Relaxed structures: Al0.75Ga0.25As0.75Sb0.25/Al0.25Ga0.75As on AlAs(001)

Each layer is strained to the substrate's lattice, and an alloy is one quasirandom cell.

Bulk Al0.75Ga0.25As0.75Sb0.25, strained in its (001) plane (12 Al, 12 As, 4 Ga and 4 Sb atoms), relaxed in r2SCAN+rVV10:
32
Lattice="8.0115 0 0 0 8.0115 0 0 0 11.7872" pbc="T T T"
Ga 3.902 3.999 0.692
Ga 3.976 0.013 0.766
Al 0.011 0.094 0.848
Al 0.121 3.899 0.753
As 2.014 0.017 2.24
As 5.986 0.02 2.236
As 2.023 3.99 2.246
Sb 5.993 3.998 2.228
Al 2.01 6.017 3.639
Al 2.021 1.997 3.66
Al 5.99 1.913 3.78
Al 6.006 6.109 3.76
As 0.048 1.991 5.124
As 3.958 1.99 5.128
As 0.05 6.023 5.123
As 3.962 6.028 5.131
Al 0.101 4.006 6.548
Al 3.913 3.991 6.528
Al 0.118 0.002 6.558
Ga 3.913 0.02 6.558
As 2.019 0.02 8.072
Sb 6.003 0.009 8.085
As 2.022 3.983 8.073
Sb 5.997 3.986 8.083
Al 2.014 1.985 9.546
Al 2.088 6.021 9.454
Ga 6.009 1.999 9.739
Al 5.881 6.002 9.691
As 0.064 1.971 11.067
As 3.956 1.988 11.074
Sb 0.05 6.029 11.073
As 3.916 6.027 11.093

A superlattice of the two layers (25 Al, 43 As, 23 Ga and 5 Sb atoms), relaxed in r2SCAN:
96
Lattice="8.0115 0 0 0 8.0115 0 0 0 34.6145" pbc="T T T"
Al 0.09 4.01 0.701
Ga 3.94 4.008 0.728
Ga 4.015 8.011 0.81
Al 8.004 8.007 0.798
As 2 4.011 2.21
As 1.996 8.006 2.212
Sb 6.021 4.012 2.259
As 6.019 8.007 2.262
Al 1.996 1.998 3.62
Al 2.011 6.014 3.642
Al 6.017 1.907 3.781
Al 6.009 6.107 3.801
As 0.06 1.99 5.136
As 3.951 1.991 5.092
As 0.061 6.022 5.144
As 3.955 6.028 5.146
Al 3.91 3.98 6.525
Al 0.125 0.003 6.572
Ga 3.91 0.034 6.558
Al 0.106 4.004 6.563
As 2.023 0.024 8.085
Sb 6.001 0.011 8.094
As 2.028 3.979 8.083
Sb 5.994 3.984 8.092
Al 2.088 6.02 9.462
Al 2.012 1.987 9.559
Al 5.879 6.001 9.706
Ga 6.008 2 9.756
As 0.068 1.973 11.086
As 3.948 1.988 11.09
Sb 0.054 6.028 11.091
As 3.909 6.026 11.107
Ga 3.893 3.998 12.498
Ga 3.961 0.012 12.573
Al 0.131 3.898 12.566
Al 0.019 0.096 12.658
As 5.98 0.024 14.021
Sb 5.99 3.994 14.019
As 2.012 0.022 14.078
As 2.025 3.985 14.081
Al 2.028 2 15.52
Al 2.005 6.013 15.479
Al 6.004 6.112 15.534
Al 5.978 1.911 15.571
As 0.01 1.982 16.932
As 0.013 6.031 16.925
As 3.991 6.031 16.934
As 3.991 1.982 16.982
Ga 8.005 4.008 18.338
Al 0.019 -0.001 18.374
Ga 4.009 4.016 18.354
Ga 3.984 8.001 18.4
As 1.998 4.011 19.771
As 6.011 4.011 19.775
As 1.991 8.008 19.819
As 6.014 8.007 19.78
Al 2.002 2.014 21.201
Ga 6.008 2.003 21.197
Al 1.999 5.999 21.208
Ga 6.01 6.009 21.206
As 0 2.007 22.618
As 4.005 2.008 22.616
As 4.005 6.004 22.618
As 8.01 6.005 22.625
Ga 4.009 -0.001 24.036
Ga 8.008 0 24.039
Ga 4.011 4.007 24.04
Ga 8.007 4.006 24.044
As 2.004 0.003 25.456
As 6.008 0.001 25.458
As 2.005 4.004 25.455
As 6.007 4.005 25.458
Al 2.002 2.006 26.872
Ga 6.008 2.007 26.874
Ga 2.003 6.007 26.87
Ga 6.009 6.005 26.871
As 4.006 2.007 28.287
As 8.011 2.006 28.287
As 4.009 6.006 28.287
As 8.009 6.008 28.289
Ga 4.017 0 29.698
Al 8.003 0.003 29.696
Ga 0.001 4.006 29.711
Ga 4.007 4.006 29.711
As 2.002 0.002 31.088
As 6.01 -0.001 31.126
As 2.006 4.006 31.138
As 6.008 4.007 31.133
Al 2.005 1.977 32.523
Al 2.004 6.036 32.519
Ga 6.006 2.002 32.551
Ga 6.005 6.01 32.552
As 0.016 6.035 33.949
As 0.016 1.977 33.954
As 3.993 1.983 33.961
As 3.991 6.03 33.958
